Relaxed crystal structures

CaRu2B2 (I4/mmm), no spin, relaxed in r2SCAN:
{"group": "I4/mmm", "cell": {"a": 3.982, "c": 9.772}, "sites": [["Ca", "2a", 0, 0, 0], ["Ru", "4d", 0, 0.5, 0.25], ["B", "4e", 0, 0, 0.3125]]}

CaRu2B2 (Fddd), no spin, relaxed in r2SCAN:
{"group": "Fddd", "origin": 1, "cell": {"a": 6.404, "b": 9.187, "c": 9.837}, "sites": [["Ca", "8a", 0, 0, 0], ["Ru", "16g", 0, 0, 0.6364], ["B", "16f", 0, 0.3204, 0]]}
